Relaxed crystal structures

CsEuMo2O8 (Pccm), relaxed in r2SCAN:
{"group": "Pccm", "cell": {"a": 5.099, "b": 9.59, "c": 8.086}, "sites": [["Cs", "2e", 0, 0, 0.25], ["Eu", "2g", 0, 0.5, 0.25], ["Mo", "4q", 0.4777, 0.3045, 0], ["O", "4q", 0.2568, 0.5653, 0], ["O", "4q", 0.3817, 0.8584, 0], ["O", "8r", 0.2641, 0.3107, 0.1739]]}

Cs3SrEu4Mo8O32 (F222), relaxed in r2SCAN:
{"group": "F222", "cell": {"a": 10.128, "b": 16.453, "c": 18.231}, "sites": [["Cs", "4a", 0, 0, 0], ["Cs", "8f", 0, 0.2517, 0], ["Sr", "4b", 0, 0, 0.5], ["Eu", "8g", 0, 0, 0.2526], ["Eu", "8j", 0.0086, 0.25, 0.25], ["Mo", "16k", 0.2363, 0.1272, 0.651], ["Mo", "16k", 0.2481, 0.1147, 0.1421], ["O", "16k", 0.1233, 0.0434, 0.6423], ["O", "16k", 0.1276, 0.1234, 0.2869], ["O", "16k", 0.1306, 0.1239, 0.7797], ["O", "16k", 0.1309, 0.2137, 0.653], ["O", "16k", 0.1398, 0.0308, 0.1526], ["O", "16k", 0.1427, 0.2001, 0.1433], ["O", "16k", 0.1678, 0.1053, 0.4414], ["O", "16k", 0.1826, 0.1308, 0.9315]]}

Cs3Eu4AgMo8O32 (C2), relaxed in r2SCAN:
{"group": "C2", "cell": {"a": 15.983, "b": 10.26, "c": 12.521, "beta": 129.62}, "sites": [["Cs", "2a", 0, 0, 0], ["Cs", "4c", 0.2356, 0.547, 0.9978], ["Ag", "2a", 0, 0.3496, 0], ["Eu", "2b", 0, 0.0452, 0.5], ["Eu", "2b", 0, 0.5405, 0.5], ["Eu", "4c", 0.247, 0.5423, 0.493], ["Mo", "4c", 0.0254, 0.7836, 0.3073], ["Mo", "4c", 0.0304, 0.2805, 0.3002], ["Mo", "4c", 0.2205, 0.8006, 0.6943], ["Mo", "4c", 0.2249, 0.3059, 0.6963], ["O", "4c", 0.0454, 0.3467, 0.8671], ["O", "4c", 0.0556, 0.178, 0.6944], ["O", "4c", 0.0578, 0.8553, 0.8532], ["O", "4c", 0.0588, 0.6746, 0.687], ["O", "4c", 0.0903, 0.4122, 0.4283], ["O", "4c", 0.092, 0.915, 0.4386], ["O", "4c", 0.1171, 0.6809, 0.3125], ["O", "4c", 0.1226, 0.1704, 0.3161], ["O", "4c", 0.1321, 0.4103, 0.688], ["O", "4c", 0.1323, 0.911, 0.6896], ["O", "4c", 0.1555, 0.6703, 0.5632], ["O", "4c", 0.1589, 0.1708, 0.5692], ["O", "4c", 0.1916, 0.7443, 0.139], ["O", "4c", 0.193, 0.4036, 0.3114], ["O", "4c", 0.1949, 0.2305, 0.1427], ["O", "4c", 0.1948, 0.914, 0.3164]]}

Cs3Eu4YbMo8O32 (P1), relaxed in r2SCAN:
{"group": "P1", "cell": {"a": 9.785, "b": 10.586, "c": 9.614, "alpha": 102.7, "beta": 62.97, "gamma": 72.52}, "sites": [["Yb", "1a", 0.6409, 0.9253, 0.5979], ["Cs", "1a", 0.8639, 0.0008, 0.8737], ["Cs", "1a", 0.1374, -0.0056, 0.1057], ["Cs", "1a", 0.3582, 0.0028, 0.3884], ["Eu", "1a", 0.375, 0.5023, 0.8804], ["Eu", "1a", 0.6552, 0.483, 0.0996], ["Eu", "1a", 0.8797, 0.4815, 0.384], ["Eu", "1a", 0.1197, 0.5182, 0.6453], ["Mo", "1a", 0.893, 0.7155, 0.1335], ["Mo", "1a", 0.164, 0.2724, 0.8972], ["Mo", "1a", 0.8104, 0.2237, 0.6254], ["Mo", "1a", 0.6337, 0.7081, 0.8485], ["Mo", "1a", 0.4108, 0.7036, 0.5735], ["Mo", "1a", 0.5889, 0.2973, 0.404], ["Mo", "1a", 0.3673, 0.3036, 0.1508], ["Mo", "1a", 0.126, 0.7045, 0.3639], ["O", "1a", 0.1844, 0.421, 0.8384], ["O", "1a", 0.8524, 0.5667, 0.1625], ["O", "1a", 0.8397, 0.5608, 0.6722], ["O", "1a", 0.6648, 0.3882, 0.8267], ["O", "1a", 0.3519, 0.1016, 0.7394], ["O", "1a", 0.7174, 0.8757, 0.3195], ["O", "1a", 0.6246, 0.8715, 0.8243], ["O", "1a", 0.7475, 0.0783, 0.6205], ["O", "1a", 0.6018, 0.7095, 0.5564], ["O", "1a", 0.984, 0.2781, 0.8971], ["O", "1a", 0.5727, 0.3107, 0.5991], ["O", "1a", 0.9142, 0.7203, 0.9428], ["O", "1a", 0.8942, 0.268, 0.4445], ["O", "1a", 0.6107, 0.707, 0.04], ["O", "1a", 0.4556, 0.6895, 0.8615], ["O", "1a", -0.0121, 0.1497, 0.6311], ["O", "1a", 0.6614, 0.4277, 0.3392], ["O", "1a", 0.3414, 0.5788, 0.6546], ["O", "1a", 0.3313, 0.565, 0.1686], ["O", "1a", 0.1594, 0.4375, 0.3514], ["O", "1a", 0.7483, 0.1253, 0.25], ["O", "1a", 0.2473, 0.8764, 0.7201], ["O", "1a", 0.12, 0.8676, 0.3636], ["O", "1a", 0.3886, 0.1343, 0.14], ["O", "1a", 0.0926, 0.6994, 0.1009], ["O", "1a", 0.3864, 0.3099, 0.4463], ["O", "1a", 0.0921, 0.291, 0.1102], ["O", "1a", 0.4452, 0.6877, 0.3727], ["O", "1a", 0.378, 0.3072, 0.9614], ["O", "1a", 0.1202, 0.7033, 0.5513], ["O", "1a", 0.916, 0.7149, 0.4189], ["O", "1a", 0.5581, 0.306, 0.1298]]}

Cs3Eu4CdMo8O32 (P1), relaxed in r2SCAN:
{"group": "P1", "cell": {"a": 9.485, "b": 10.37, "c": 9.781, "alpha": 99.11, "beta": 63.71, "gamma": 73.72}, "sites": [["Cd", "1a", 0.553, 1.104, 0.7482], ["Cs", "1a", 0.858, 0.0092, 0.9073], ["Cs", "1a", 0.134, -0.0065, 0.1093], ["Cs", "1a", 0.3778, 0.0072, 0.4127], ["Eu", "1a", 0.3705, 0.5118, 0.875], ["Eu", "1a", 0.6302, 0.5028, 0.114], ["Eu", "1a", 0.8646, 0.5159, 0.3752], ["Eu", "1a", 0.1218, 0.4895, 0.6218], ["Mo", "1a", 0.9129, 0.7033, 0.0568], ["Mo", "1a", 0.1062, 0.296, 0.9359], ["Mo", "1a", 0.8284, 0.2903, 0.6519], ["Mo", "1a", 0.6351, 0.7302, 0.8264], ["Mo", "1a", 0.4036, 0.694, 0.5534], ["Mo", "1a", 0.5877, 0.3045, 0.4417], ["Mo", "1a", 0.3541, 0.3029, 0.1592], ["Mo", "1a", 0.1563, 0.7016, 0.3455], ["O", "1a", 0.1544, 0.4316, 0.8516], ["O", "1a", 0.8404, 0.5744, 0.1458], ["O", "1a", 0.8253, 0.5918, 0.6532], ["O", "1a", 0.66, 0.4274, 0.839], ["O", "1a", 0.2802, 0.1313, 0.8047], ["O", "1a", 0.7623, 0.8715, 0.177], ["O", "1a", 0.619, 0.9038, 0.8132], ["O", "1a", 0.8122, 0.126, 0.6651], ["O", "1a", 0.5941, 0.7018, 0.5373], ["O", "1a", 0.9177, 0.2917, 0.9472], ["O", "1a", 0.5479, 0.2944, 0.6424], ["O", "1a", 0.948, 0.6875, 0.86], ["O", "1a", 0.833, 0.3254, 0.4777], ["O", "1a", 0.6254, 0.7112, 0.0055], ["O", "1a", 0.4495, 0.7088, 0.8486], ["O", "1a", 0.0241, 0.2876, 0.6277], ["O", "1a", 0.6469, 0.4364, 0.3498], ["O", "1a", 0.3541, 0.5563, 0.6425], ["O", "1a", 0.3391, 0.5695, 0.1515], ["O", "1a", 0.1623, 0.4266, 0.3455], ["O", "1a", 0.7407, 0.143, 0.3049], ["O", "1a", 0.2476, 0.8578, 0.6856], ["O", "1a", 0.1492, 0.8698, 0.3489], ["O", "1a", 0.37, 0.1332, 0.1568], ["O", "1a", 0.1067, 0.7005, 0.0431], ["O", "1a", 0.3964, 0.3026, 0.4531], ["O", "1a", 0.067, 0.3173, 0.1348], ["O", "1a", 0.438, 0.6877, 0.3555], ["O", "1a", 0.3799, 0.308, 0.9637], ["O", "1a", 0.1437, 0.6768, 0.5274], ["O", "1a", 0.9655, 0.6999, 0.3592], ["O", "1a", 0.5464, 0.308, 0.1386]]}

Cs3RbEu4Mo8O32 (C2), relaxed in r2SCAN:
{"group": "C2", "cell": {"a": 16.136, "b": 10.188, "c": 12.34, "beta": 129.55}, "sites": [["Cs", "2a", 0, 0, 0], ["Cs", "4c", 0.2486, 0.4766, 0.0001], ["Rb", "2a", 0, 0.5007, 0], ["Eu", "2b", 0, 0.487, 0.5], ["Eu", "2b", 0, 0.9899, 0.5], ["Eu", "4c", 0.2494, 0.4879, 0.4987], ["Mo", "4c", 0.0291, 0.7268, 0.304], ["Mo", "4c", 0.03, 0.2282, 0.3013], ["Mo", "4c", 0.2196, 0.7493, 0.6956], ["Mo", "4c", 0.2233, 0.2483, 0.6985], ["O", "4c", 0.0474, 0.3, 0.8622], ["O", "4c", 0.0506, 0.7989, 0.859], ["O", "4c", 0.0545, 0.1214, 0.6932], ["O", "4c", 0.0554, 0.6199, 0.6904], ["O", "4c", 0.0928, 0.3599, 0.4336], ["O", "4c", 0.0939, 0.8594, 0.4362], ["O", "4c", 0.1174, 0.6191, 0.3068], ["O", "4c", 0.1211, 0.1207, 0.3104], ["O", "4c", 0.1296, 0.8566, 0.6895], ["O", "4c", 0.1333, 0.3551, 0.6924], ["O", "4c", 0.1559, 0.6166, 0.5636], ["O", "4c", 0.1575, 0.1163, 0.5664], ["O", "4c", 0.1939, 0.8554, 0.31], ["O", "4c", 0.1947, 0.3566, 0.3072], ["O", "4c", 0.1958, 0.6766, 0.1379], ["O", "4c", 0.2022, 0.1776, 0.1411]]}

Cs3BaEu4Mo8O32 (F222), relaxed in r2SCAN:
{"group": "F222", "cell": {"a": 10.167, "b": 16.441, "c": 18.469}, "sites": [["Cs", "4a", 0, 0, 0], ["Cs", "8f", 0, 0.2489, 0], ["Ba", "4b", 0, 0, 0.5], ["Eu", "8g", 0, 0, 0.2517], ["Eu", "8j", 0.0054, 0.25, 0.25], ["Mo", "16k", 0.2368, 0.1263, 0.6512], ["Mo", "16k", 0.2447, 0.1187, 0.1456], ["O", "16k", 0.1247, 0.0422, 0.645], ["O", "16k", 0.1286, 0.1242, 0.2852], ["O", "16k", 0.1309, 0.1238, 0.7805], ["O", "16k", 0.1319, 0.2127, 0.6531], ["O", "16k", 0.1383, 0.0337, 0.153], ["O", "16k", 0.1387, 0.204, 0.1469], ["O", "16k", 0.1739, 0.1123, 0.4374], ["O", "16k", 0.1847, 0.1285, 0.9311]]}

Cs3CaEu4Mo8O32 (P1), relaxed in r2SCAN:
{"group": "P1", "cell": {"a": 9.754, "b": 11.018, "c": 9.545, "alpha": 101.97, "beta": 63.56, "gamma": 70.28}, "sites": [["Ca", "1a", 0.6101, 0.9039, 0.5961], ["Cs", "1a", 0.8442, -0.0044, 0.8787], ["Cs", "1a", 0.1338, 0.0066, 0.1216], ["Cs", "1a", 0.3421, -0.0063, 0.389], ["Eu", "1a", 0.3822, 0.4888, 0.874], ["Eu", "1a", 0.6341, 0.4969, 0.1194], ["Eu", "1a", 0.8807, 0.4913, 0.3719], ["Eu", "1a", 0.1169, 0.5083, 0.6382], ["Mo", "1a", 0.8869, 0.7085, 0.1242], ["Mo", "1a", 0.138, 0.277, 0.8932], ["Mo", "1a", 0.8854, 0.2986, 0.6385], ["Mo", "1a", 0.6119, 0.7032, 0.8526], ["Mo", "1a", 0.3947, 0.697, 0.5907], ["Mo", "1a", 0.6004, 0.2993, 0.4023], ["Mo", "1a", 0.3819, 0.305, 0.1508], ["Mo", "1a", 0.1138, 0.6966, 0.3621], ["O", "1a", 0.1767, 0.4155, 0.839], ["O", "1a", 0.8367, 0.5708, 0.1622], ["O", "1a", 0.8284, 0.5685, 0.6663], ["O", "1a", 0.6709, 0.4295, 0.839], ["O", "1a", 0.3217, 0.1063, 0.7372], ["O", "1a", 0.7119, 0.8708, 0.3037], ["O", "1a", 0.5839, 0.8669, 0.8417], ["O", "1a", 0.9252, 0.1313, 0.6244], ["O", "1a", 0.5924, 0.6981, 0.5603], ["O", "1a", 0.9409, 0.2915, 0.9211], ["O", "1a", 0.5841, 0.3009, 0.5944], ["O", "1a", 0.9087, 0.71, 0.9314], ["O", "1a", 0.8998, 0.3012, 0.447], ["O", "1a", 0.5925, 0.7074, 0.0459], ["O", "1a", 0.4332, 0.685, 0.8661], ["O", "1a", 0.0686, 0.3117, 0.6201], ["O", "1a", 0.6597, 0.4335, 0.3484], ["O", "1a", 0.3314, 0.5726, 0.662], ["O", "1a", 0.3314, 0.5641, 0.1675], ["O", "1a", 0.161, 0.442, 0.3421], ["O", "1a", 0.7658, 0.1323, 0.241], ["O", "1a", 0.2296, 0.8666, 0.7431], ["O", "1a", 0.0924, 0.8584, 0.3683], ["O", "1a", 0.4101, 0.141, 0.1445], ["O", "1a", 0.0917, 0.6812, 0.09], ["O", "1a", 0.3977, 0.3183, 0.4359], ["O", "1a", 0.0982, 0.296, 0.0978], ["O", "1a", 0.4184, 0.6913, 0.3949], ["O", "1a", 0.4059, 0.2987, 0.9539], ["O", "1a", 0.1014, 0.6976, 0.5535], ["O", "1a", 0.905, 0.7067, 0.4101], ["O", "1a", 0.5717, 0.3119, 0.1274]]}

Cs3KEu4Mo8O32 (F222), relaxed in r2SCAN:
{"group": "F222", "cell": {"a": 10.179, "b": 16.125, "c": 18.919}, "sites": [["Cs", "4a", 0, 0, 0], ["Cs", "8f", 0, 0.2524, 0], ["K", "4b", 0, 0, 0.5], ["Eu", "8g", 0, 0, 0.2511], ["Eu", "8j", 0.0027, 0.25, 0.25], ["Mo", "16k", 0.2386, 0.126, 0.6521], ["Mo", "16k", 0.2407, 0.1219, 0.1496], ["O", "16k", 0.1281, 0.1247, 0.2837], ["O", "16k", 0.1287, 0.1252, 0.7812], ["O", "16k", 0.1307, 0.039, 0.6523], ["O", "16k", 0.1312, 0.2132, 0.6548], ["O", "16k", 0.1329, 0.0353, 0.1549], ["O", "16k", 0.1341, 0.2091, 0.1522], ["O", "16k", 0.1861, 0.1189, 0.4324], ["O", "16k", 0.188, 0.1273, 0.9295]]}

Cs3KEu4Mo8O32 (P1), relaxed in HSE06:
{"group": "P1", "cell": {"a": 9.667, "b": 12.667, "c": 9.761, "alpha": 109.13, "beta": 63.98, "gamma": 71.42}, "sites": [["K", "1a", 0.4845, 0.929, 0.7735], ["Cs", "1a", 0.9016, 0.0398, 0.8565], ["Cs", "1a", -0.028, -0.0531, 0.2874], ["Cs", "1a", 0.4014, 0.0413, 0.3581], ["Eu", "1a", 0.3173, 0.4865, 0.9416], ["Eu", "1a", 0.5534, 0.5017, 0.2034], ["Eu", "1a", 0.8158, 0.487, 0.4422], ["Eu", "1a", 0.0588, 0.4993, 0.701], ["Mo", "1a", 0.7871, 0.6807, 0.231], ["Mo", "1a", 0.0904, 0.3037, 0.9134], ["Mo", "1a", 0.8175, 0.3073, 0.7013], ["Mo", "1a", 0.5571, 0.6806, 0.9436], ["Mo", "1a", 0.2889, 0.6824, 0.7312], ["Mo", "1a", 0.5866, 0.3061, 0.4123], ["Mo", "1a", 0.318, 0.3025, 0.1941], ["Mo", "1a", 0.0486, 0.6824, 0.4469], ["O", "1a", 0.0044, 0.566, 1.0037], ["O", "1a", 0.8712, 0.4197, 0.1392], ["O", "1a", 0.8622, 0.4229, 0.6474], ["O", "1a", 0.5119, 0.5653, 0.9979], ["O", "1a", 0.1576, 0.1418, 0.8434], ["O", "1a", 0.7264, 0.8412, 0.2998], ["O", "1a", 0.8639, 0.8423, 0.6186], ["O", "1a", 0.9982, 0.1467, 0.5295], ["O", "1a", 0.776, 0.6644, 0.4087], ["O", "1a", 0.7817, 0.3254, 0.9036], ["O", "1a", 0.6247, 0.3157, 0.7205], ["O", "1a", 1.1075, 0.6743, 0.7407], ["O", "1a", 0.7654, 0.316, 0.4071], ["O", "1a", 0.7511, 0.6713, -0.0776], ["O", "1a", 0.5903, 0.6653, 0.7429], ["O", "1a", 0.0951, 0.3232, 0.7401], ["O", "1a", 0.5046, 0.5653, 0.5026], ["O", "1a", 0.3679, 0.4209, 0.6391], ["O", "1a", 0.365, 0.4179, 0.1421], ["O", "1a", 0.0089, 0.5659, 0.5002], ["O", "1a", 0.6485, 0.1451, 0.3417], ["O", "1a", 0.2344, 0.842, 0.7984], ["O", "1a", 0.3766, 0.8407, 0.117], ["O", "1a", 0.493, 0.1402, 0.0211], ["O", "1a", 0.283, 0.662, -0.0959], ["O", "1a", 0.2843, 0.3223, 0.3966], ["O", "1a", 0.1199, 0.3171, 0.2211], ["O", "1a", 0.6075, 0.671, 0.2377], ["O", "1a", 0.2682, 0.3166, 0.9068], ["O", "1a", 0.2423, 0.6743, 0.4254], ["O", "1a", 1.0875, 0.661, 0.242], ["O", "1a", 0.5948, 0.3245, 0.2376]]}
